Relaxed structures from a DFT study of F on O's site in a stack of amorphous Al2O3 between TaN(001) electrodes with 4.8 more O per nm²

They can include metastable forms and reference structures, such as a clean host or a free molecule. Learned potentials proposed many of the starting structures, and made any amorphous part.

A periodic cell (Al74FN65O122Ta65), relaxed in HSE06:
327
Lattice="11.2093 0 0 0 11.2093 0 0.498 0.6534 28.3626" pbc="T T T"
N 0.677 0.177 0.11
Ta 2.856 0.638 0.132
N 9.148 1.972 0.133
N 10.815 4.536 0.1
N 3.942 5.356 0.115
N 5.646 7.978 0.137
Ta 7.86 8.287 0.062
N 9.97 8.874 0.076
N 3.149 9.677 0.143
Ta 5.261 10.238 0.125
N 2.355 2.794 0.154
N 6.603 3.673 0.156
Ta 1.011 9.146 0.17
N 7.425 10.559 0.231
Ta 9.696 11.078 0.241
Ta 8.284 6.301 2.018
Ta 4.884 0.968 2.125
N 0.281 2.376 2.128
N 1.674 5.031 2.117
N 6.033 5.875 2.128
Ta 1.261 7.255 2.103
Ta 0.364 0.268 2.218
N 7.047 1.564 2.243
N 4.559 3.191 2.161
N 3.532 7.444 2.166
Ta 10.127 8.858 2.209
N 2.658 0.653 2.274
Ta 9.27 1.925 2.32
Ta 2.41 2.919 2.342
Ta 6.586 3.846 2.332
N 8.7 4.1 2.261
Ta 10.83 4.38 2.293
Ta 3.845 5.282 2.286
N 10.415 6.664 2.274
Ta 5.797 7.967 2.299
N 7.952 8.477 2.278
Ta 2.995 9.522 2.308
N 5.123 9.999 2.333
N 0.922 9.414 2.437
Ta 7.253 10.556 2.364
N 9.435 10.927 2.408
Ta 11.155 2.326 4.329
Ta 1.938 4.949 4.293
Ta 6.172 5.77 4.333
N 8.303 6.361 4.342
N 1.329 7.017 4.331
Ta 2.706 0.828 4.393
Ta 4.237 3.164 4.419
N 10.82 4.55 4.447
Ta 3.426 7.63 4.384
Ta 7.69 8.367 4.4
N 10.009 8.884 4.429
N 3.201 9.868 4.442
N 0.618 0.175 4.466
N 4.843 1.065 4.451
Ta 6.985 1.339 4.467
N 8.983 2.089 4.482
N 2.021 2.847 4.529
N 6.449 3.531 4.455
N 4.037 5.426 4.511
Ta 5.397 10.151 4.496
N 7.626 10.465 4.468
Ta 9.659 11.139 4.524
Ta 8.543 4.256 4.584
N 5.572 7.939 4.553
Ta 1.057 9.197 4.624
Ta 10.42 6.731 4.657
N 1.818 5.136 6.505
N 7.065 1.622 6.596
Ta 9.238 1.783 6.642
N 11.317 2.43 6.611
N 4.467 3.103 6.592
Ta 6.617 3.833 6.574
N 6.007 5.885 6.648
Ta 8.173 6.142 6.638
Ta 1.192 7.215 6.575
N 3.439 7.487 6.605
Ta 10.044 8.675 6.596
Ta 2.88 9.619 6.55
Ta 7.223 10.588 6.558
N 9.421 10.783 6.64
Ta 0.335 0.286 6.67
N 2.629 0.66 6.652
Ta 2.227 2.966 6.69
N 8.819 3.984 6.704
Ta 11.029 4.512 6.67
Ta 3.903 5.219 6.748
N 7.815 8.392 6.707
N 5.046 10.087 6.672
Ta 4.944 1.008 6.78
Ta 5.61 8.012 6.837
N 0.814 9.381 6.845
N 10.307 6.531 6.857
Ta 1.762 4.85 8.731
N 2.977 9.656 8.724
N 7.337 10.565 8.728
Ta 9.664 11.098 8.74
Ta 6.792 1.436 8.757
N 9.084 1.936 8.773
Ta 4.436 3.284 8.8
N 6.549 3.63 8.809
N 10.805 4.469 8.766
N 8.134 6.235 8.845
N 1.378 7.047 8.758
Ta 3.625 7.564 8.794
N 9.907 8.831 8.778
Ta 2.437 0.715 8.891
N 4.664 0.978 8.931
N 2.215 2.76 8.867
Ta 8.623 4.099 8.884
N 3.986 5.41 8.93
Ta 5.196 9.94 8.865
N 0.47 11.359 8.897
Ta 11.277 2.337 8.975
Ta 10.429 6.721 9.006
Ta 7.667 8.453 9.015
N 5.704 7.779 9.107
Ta 0.84 9.062 9.075
Ta 6.071 5.634 9.385
O 2.732 0.705 10.839
O 6.549 1.335 10.788
O 11.258 2.296 10.826
O 4.164 2.967 10.806
O 8.776 4.016 10.756
O 3.37 7.69 10.805
O 1.819 4.956 10.93
O 10.476 6.421 10.863
O 7.954 8.76 10.857
O 0.801 9.187 10.874
O 4.877 10.231 10.874
O 9.602 11.19 10.883
Al 4.654 1.011 10.963
O 6.104 5.317 11.167
Al 2.856 3.713 11.75
Al 3.798 9.17 11.764
Al 8.822 9.906 11.826
Al 10.569 1.102 11.882
Al 0.528 5.815 11.861
Al 7.605 1.585 12.183
Al 9.456 3.943 12.342
Al 3.105 6.693 12.258
O 9.271 2.162 12.598
Al 2.442 0.686 12.696
O 4.362 1.038 12.744
O 1.407 7.152 12.651
Al 0.839 9.077 12.658
O 2.522 9.945 12.679
Al 6.601 4.831 12.841
O 3.506 5.049 12.845
O 10.156 9.24 12.768
O 7.766 11.074 12.797
O 2.043 2.652 12.905
O 6.566 2.895 12.904
O 11.093 4.488 12.922
O 0.559 0.366 12.967
O 4.186 7.87 13.033
O 8.362 4.997 13.243
O 6.708 6.856 13.24
Al 5.344 1.999 13.851
Al 5.676 8.126 13.858
Al 8.297 6.653 13.967
O 5.388 9.878 14.131
Al 0.771 3.517 14.214
O 7.952 8.856 14.328
O 5.691 4.808 14.4
O 9.951 7.108 14.388
Al 7.078 10.584 14.361
Al 3.891 4.533 14.542
Al 9.905 9.099 14.543
O 0.61 9.253 14.586
O 2.659 0.368 14.72
O 4.128 2.76 14.848
Al 0.457 11.423 14.836
O 6.39 1.003 14.868
O 9.876 10.938 15.011
O 0.786 1.992 15.081
Al 3.916 10.356 15.131
O 2.169 4.22 15.161
Al 2.573 2.069 15.496
O 10.575 4.204 15.554
Al 10.619 5.974 15.573
Al 5.964 5.966 15.687
O 7.743 6.484 15.688
O 5.685 7.796 15.659
O 3.942 5.948 15.771
O 1.085 6.585 15.752
O 3.133 8.85 15.761
Al 1.425 8.373 15.869
Al 7.648 8.509 16.095
O 7.266 10.284 16.226
Al 2.323 5.525 16.537
O 9.479 8.928 16.473
Al 6.279 0.504 16.581
Al 4.17 7.734 16.72
O 4.647 11.014 16.664
O 0.507 11.094 16.678
Al 9.896 10.986 16.831
Al 9.71 3.405 16.944
O 8.013 3.952 17.117
O 9.803 6.291 17.125
O 9.734 1.663 17.23
O 2.575 1.826 17.265
O 6.12 5.721 17.4
Al 8.037 5.724 17.546
O 0.736 8.446 17.497
O 4.717 3.636 17.591
F 7.496 7.799 17.748
Al 10.286 7.883 17.697
O 6.71 1.562 17.804
O 1.87 4.342 17.788
O 2.94 6.944 17.771
Al 1.592 0.463 17.946
Al 6.486 3.236 17.957
O 4.908 8.731 18.075
Al 4.258 10.402 18.33
Al 3.227 3.144 18.413
O 2.565 10.347 18.459
O 10.307 3.94 18.599
O 9.621 10.844 18.672
Al 5.038 5.134 18.766
Al 1.763 7.793 18.825
Al 10.023 1.381 18.968
Al 0.652 4.702 18.997
Al 6.231 8.088 19.024
O 0.584 1.273 19.252
O 8.225 5.595 19.324
O 0.608 6.43 19.255
O 9.843 8.164 19.314
O 6.242 4.051 19.52
O 3.587 4.558 19.653
O 5.695 6.62 19.684
O 7.269 9.283 19.666
O 5.085 11.096 19.717
O 3.147 1.941 19.881
Al 9.039 9.657 19.983
Al 9.144 4.278 20.154
O 9.281 2.325 20.31
O 1.511 8.424 20.435
O 1.057 3.815 20.492
Al 1.501 2.083 20.551
Al 11.025 7.566 20.599
Al 6.792 5.524 20.66
Al 6.487 10.514 20.757
O 8.221 11.013 20.978
Al 4.396 1.124 21.054
O 10.171 5.37 21.257
Al 3.762 4.344 21.384
O 7.828 4.306 21.478
O 10.019 9.035 21.454
Al 8.747 1.299 21.674
O 5.965 0.65 21.845
O 5.076 5.456 21.765
O 7.72 6.827 21.851
O 5.915 9.136 21.859
Al 0.705 4.921 21.985
O 3.565 11.038 22.027
O 4.272 2.77 22.088
O 0.652 6.821 22.08
O 1.42 1.426 22.161
Al 1.778 8.197 22.303
O 10.181 0.613 22.505
O 2.466 4.969 22.487
Al 9.131 6.053 22.6
O 3.558 8.122 22.569
O 1.104 9.853 22.66
Al 10.552 10.076 22.727
Al 4.492 9.704 22.83
O 7.742 2.06 22.918
Al 6.894 8 22.863
O 11.217 3.568 22.973
Al 4.38 6.558 22.953
Al 2.132 11.218 23.04
Al 7.526 3.785 23.11
Al 11.22 1.85 23.301
Al 6.531 0.789 23.528
O 8.847 4.737 23.77
O 5.83 7.02 23.84
O 9.845 7.17 23.838
Al 4.57 3.055 23.857
O 6.043 4.113 24.006
O 7.822 8.832 24.064
O 5.64 10.341 24.086
O 1.617 7.851 24.335
O 5.154 1.518 24.422
O 3.914 5.685 24.419
O 3.207 10.305 24.387
O 1.096 0.811 24.537
O 10.358 9.803 24.478
O 10.011 2.298 24.617
O 2.902 3.187 24.575
Al 10.305 4.077 24.601
Al 2.344 4.924 24.633
O 0.544 5.258 24.594
Al 11.371 6.955 24.747
O 7.81 11.451 24.685
Al 5.572 5.545 25.127
Al 9.265 8.424 25.082
Al 7.036 9.95 25.296
Al 4.532 11.309 25.348
Al 2.494 8.951 25.383
Al 8.9 1.321 25.548
Al 2.091 1.998 25.589
Al 11.317 10.775 25.596
O 10.581 7.591 26.209
O 9.614 4.515 26.254
O 3.316 1.036 26.38
O 5.015 4.173 26.367
O 2.302 5.433 26.399
O 6.473 6.37 26.391
O 3.799 8.344 26.37
O 8.24 9.146 26.415
O 1.365 9.874 26.39
O 7.772 2.191 26.529
O 0.886 2.851 26.469
O 5.772 10.67 26.474
O 10.115 11.637 26.503
Ta 9.331 4.659 28.016
Ta 4.941 3.841 28.138
N 8.73 6.75 28.123
N 5.391 1.784 28.206
Ta 2.334 5.676 28.184
Ta 6.707 6.544 28.226
Ta 3.932 8.182 28.23
Ta 0.551 2.953 28.33
Ta 10.693 7.39 28.312
N 1.773 7.665 28.311
Ta 7.432 2.118 28.351

A periodic cell (Al74N65O123Ta65), relaxed in HSE06:
327
Lattice="11.2093 0 0 0 11.2093 0 0.498 0.6534 28.3626" pbc="T T T"
N 0.68 0.163 0.106
Ta 2.86 0.625 0.122
N 9.159 1.964 0.133
N 2.362 2.783 0.146
N 10.827 4.52 0.094
N 3.949 5.343 0.11
N 5.646 7.961 0.129
Ta 7.86 8.274 0.057
N 9.972 8.854 0.074
N 3.154 9.66 0.141
Ta 5.264 10.221 0.119
N 6.604 3.659 0.154
Ta 1.014 9.136 0.166
N 7.431 10.542 0.226
Ta 9.699 11.061 0.233
Ta 8.306 6.292 2.001
Ta 4.883 0.951 2.127
N 0.287 2.359 2.123
N 1.689 5.006 2.117
N 6.059 5.865 2.128
Ta 1.262 7.233 2.099
Ta 0.372 0.246 2.212
N 7.052 1.529 2.247
N 4.563 3.173 2.154
N 3.535 7.424 2.162
Ta 10.136 8.845 2.201
N 2.661 0.631 2.264
Ta 9.28 1.901 2.313
Ta 2.42 2.896 2.333
Ta 6.585 3.818 2.333
N 8.705 4.083 2.25
Ta 10.839 4.362 2.287
Ta 3.863 5.269 2.285
N 10.428 6.646 2.267
Ta 5.798 7.969 2.287
N 7.965 8.446 2.284
Ta 2.998 9.499 2.3
N 5.122 9.996 2.331
N 0.929 9.39 2.439
Ta 7.267 10.513 2.357
N 9.441 10.909 2.405
Ta 11.168 2.295 4.326
Ta 1.955 4.922 4.296
Ta 6.18 5.739 4.331
N 8.312 6.335 4.326
N 1.344 6.991 4.328
Ta 2.715 0.797 4.378
N 4.847 1.043 4.443
Ta 4.246 3.146 4.412
N 6.458 3.501 4.447
N 10.832 4.522 4.434
Ta 3.439 7.606 4.388
Ta 7.699 8.339 4.408
N 10.017 8.858 4.43
N 3.212 9.841 4.436
N 0.634 0.147 4.458
Ta 6.989 1.31 4.469
N 8.989 2.06 4.469
N 2.033 2.815 4.519
N 4.05 5.408 4.509
N 5.585 7.91 4.544
Ta 5.404 10.127 4.488
N 7.637 10.442 4.457
Ta 9.677 11.106 4.524
Ta 8.554 4.233 4.563
Ta 1.069 9.173 4.624
Ta 10.435 6.706 4.652
N 1.832 5.109 6.497
Ta 2.896 9.588 6.548
N 2.647 0.626 6.643
N 7.082 1.596 6.59
Ta 9.247 1.753 6.622
N 0.117 2.39 6.608
N 4.477 3.078 6.579
Ta 6.63 3.812 6.551
Ta 11.04 4.487 6.649
N 6.027 5.855 6.648
Ta 8.197 6.127 6.626
Ta 1.209 7.182 6.576
N 3.452 7.456 6.613
Ta 10.06 8.643 6.598
Ta 7.238 10.559 6.551
N 9.44 10.755 6.635
Ta 0.361 0.24 6.661
Ta 2.232 2.937 6.677
N 8.829 3.958 6.685
Ta 3.917 5.19 6.738
N 7.832 8.367 6.703
N 5.064 10.058 6.663
Ta 4.96 0.985 6.759
Ta 5.623 7.977 6.834
N 10.329 6.505 6.868
N 0.831 9.338 6.863
Ta 6.816 1.424 8.741
N 10.823 4.431 8.748
Ta 1.777 4.787 8.732
N 2.989 9.619 8.723
N 7.353 10.534 8.708
Ta 9.676 11.071 8.735
N 9.102 1.906 8.754
N 2.233 2.7 8.843
Ta 4.461 3.234 8.788
N 6.571 3.618 8.784
N 8.158 6.2 8.837
N 1.388 7.014 8.762
Ta 3.639 7.529 8.816
N 9.932 8.789 8.782
Ta 2.473 0.659 8.9
N 4.695 0.932 8.904
Ta 8.658 4.059 8.873
N 4.006 5.368 8.919
Ta 5.214 9.901 8.856
N 0.493 11.329 8.889
Ta 11.289 2.302 8.973
Ta 10.45 6.676 9.048
Ta 7.69 8.413 9.012
N 5.72 7.75 9.106
Ta 0.853 9.029 9.114
Ta 6.085 5.621 9.37
O 8.808 3.969 10.727
O 2.796 0.648 10.804
O 6.592 1.315 10.755
O 11.262 2.248 10.815
O 4.226 2.912 10.762
O 3.391 7.662 10.817
O 7.947 8.756 10.842
Al 4.716 0.971 10.95
O 1.793 4.771 10.867
O 10.545 6.33 10.874
O 0.796 9.206 10.91
O 4.915 10.193 10.855
O 9.585 11.173 10.868
O 6.125 5.314 11.144
Al 2.9 3.63 11.727
Al 3.834 9.146 11.781
Al 8.757 9.928 11.834
Al 10.555 1.077 11.879
Al 0.614 5.701 11.881
Al 7.591 1.584 12.188
Al 9.467 3.903 12.325
Al 3.183 6.678 12.324
O 9.27 2.13 12.587
Al 2.563 0.696 12.709
O 4.465 0.994 12.727
O 1.511 6.92 12.71
Al 0.755 9.524 12.673
O 2.575 9.983 12.666
O 2.188 2.484 12.815
Al 6.599 4.842 12.834
O 3.559 4.982 12.779
O 10.089 9.313 12.789
O 7.717 11.085 12.807
O 6.565 2.904 12.868
O 11.089 4.404 12.946
O 0.548 11.437 12.914
O 4.29 7.885 13.023
O 8.372 4.949 13.193
O 6.784 6.876 13.216
Al 5.352 2.033 13.849
Al 5.783 8.161 13.894
Al 8.303 6.541 14.022
O 5.404 9.912 14.204
Al 0.559 3.623 14.435
O 5.659 4.809 14.358
O 9.905 7.162 14.427
O 7.885 8.934 14.45
Al 7.073 10.659 14.426
Al 3.862 4.533 14.509
Al 9.851 9.139 14.56
O 0.595 9.336 14.59
O 2.657 0.382 14.712
O 4.115 2.772 14.829
O 6.399 1.085 14.9
Al 0.428 11.422 14.869
O 0.73 1.992 14.987
O 9.842 11.013 14.987
O 2.116 4.184 15.144
Al 3.921 10.376 15.177
Al 2.532 2.117 15.431
O 10.506 4.268 15.618
Al 10.585 6.06 15.634
O 7.743 6.182 15.642
O 5.69 7.746 15.636
O 3.878 5.937 15.706
Al 5.968 5.926 15.684
O 1.073 6.599 15.734
O 3.134 8.858 15.768
Al 1.42 8.39 15.85
Al 7.667 8.711 16.26
O 7.322 10.466 16.315
Al 2.311 5.547 16.53
O 9.527 9.062 16.47
Al 6.25 0.632 16.631
Al 4.201 7.718 16.711
O 4.65 11.068 16.684
O 0.458 11.152 16.69
Al 9.833 11.046 16.826
Al 9.599 3.484 17.031
O 9.686 1.731 17.244
O 2.517 1.874 17.216
O 7.942 4.043 17.223
O 9.822 6.355 17.168
O 5.977 5.775 17.412
O 0.724 8.446 17.484
O 4.654 3.687 17.608
Al 7.968 5.914 17.559
O 7.599 7.744 17.689
Al 10.225 7.968 17.707
O 1.817 4.368 17.77
O 2.947 6.94 17.765
Al 1.579 0.501 17.934
O 6.648 1.671 17.873
Al 6.422 3.349 18.009
O 4.93 8.749 18.036
Al 4.259 10.392 18.33
Al 3.177 3.175 18.396
O 2.559 10.386 18.434
O 10.281 3.986 18.64
O 9.585 10.892 18.681
Al 4.945 5.235 18.805
Al 1.754 7.797 18.814
Al 6.347 8.061 18.885
Al 10.002 1.416 18.975
Al 0.635 4.734 19.011
O 0.565 1.303 19.249
O 0.621 6.448 19.304
O 9.883 8.231 19.343
O 8.188 5.627 19.352
O 6.136 4.134 19.573
O 3.495 4.611 19.67
O 5.672 6.702 19.711
O 7.256 9.308 19.675
O 5.061 11.112 19.722
O 3.122 1.965 19.863
Al 9.013 9.685 19.993
Al 9.116 4.32 20.158
O 9.267 2.352 20.327
O 1.523 8.455 20.432
Al 1.482 2.105 20.546
O 1.03 3.832 20.503
Al 6.77 5.575 20.638
Al 11.03 7.606 20.609
Al 6.468 10.517 20.749
Al 4.384 1.141 21.025
O 8.202 11.029 21.007
O 10.155 5.391 21.279
Al 3.726 4.373 21.389
O 7.799 4.341 21.483
O 9.999 9.052 21.485
Al 8.735 1.319 21.675
O 5.946 0.668 21.845
O 5.021 5.494 21.781
O 7.707 6.853 21.865
O 5.91 9.169 21.887
Al 0.67 4.939 21.977
O 3.551 11.067 22.028
O 4.249 2.789 22.073
O 0.653 6.85 22.093
O 1.404 1.45 22.162
Al 1.779 8.23 22.28
O 10.166 0.633 22.524
O 2.418 4.952 22.534
Al 9.102 6.066 22.602
O 3.55 8.164 22.588
O 1.096 9.874 22.672
Al 10.54 10.098 22.735
Al 4.489 9.741 22.823
O 7.734 2.079 22.928
Al 6.89 8.029 22.858
O 11.188 3.587 22.979
Al 4.381 6.611 22.961
Al 2.121 11.243 23.032
Al 7.504 3.804 23.1
Al 11.209 1.871 23.299
Al 6.527 0.803 23.517
Al 4.562 3.057 23.828
O 8.82 4.753 23.783
O 9.83 7.174 23.849
O 5.834 7.045 23.855
O 6.021 4.128 23.997
O 7.819 8.848 24.07
O 5.632 10.361 24.098
O 1.614 7.862 24.347
O 5.155 1.536 24.424
O 3.9 5.728 24.422
O 3.202 10.333 24.396
O 1.094 0.826 24.541
O 10.357 9.81 24.489
O 10.014 2.313 24.634
O 2.909 3.197 24.572
Al 10.286 4.095 24.59
Al 2.334 4.935 24.556
O 0.528 5.267 24.611
Al 11.368 6.966 24.73
O 7.805 11.462 24.686
Al 5.563 5.566 25.096
Al 9.261 8.432 25.076
Al 7.034 9.961 25.29
Al 4.536 11.323 25.339
Al 2.496 8.966 25.37
Al 8.903 1.324 25.539
Al 2.1 2.009 25.577
Al 11.326 10.785 25.592
O 10.585 7.59 26.213
O 9.604 4.514 26.263
O 3.32 1.047 26.386
O 5.014 4.177 26.361
O 2.307 5.414 26.38
O 6.466 6.358 26.389
O 3.799 8.346 26.364
O 8.236 9.146 26.42
O 1.37 9.88 26.396
O 7.775 2.183 26.537
O 0.894 2.841 26.476
O 5.77 10.676 26.48
O 10.115 11.637 26.505
Ta 9.326 4.662 28.019
Ta 4.943 3.842 28.119
N 8.73 6.747 28.109
N 5.4 1.78 28.217
Ta 2.338 5.652 28.151
Ta 6.706 6.524 28.214
Ta 3.945 8.165 28.21
Ta 0.559 2.937 28.323
Ta 10.705 7.369 28.289
N 1.787 7.651 28.312
Ta 7.444 2.1 28.351
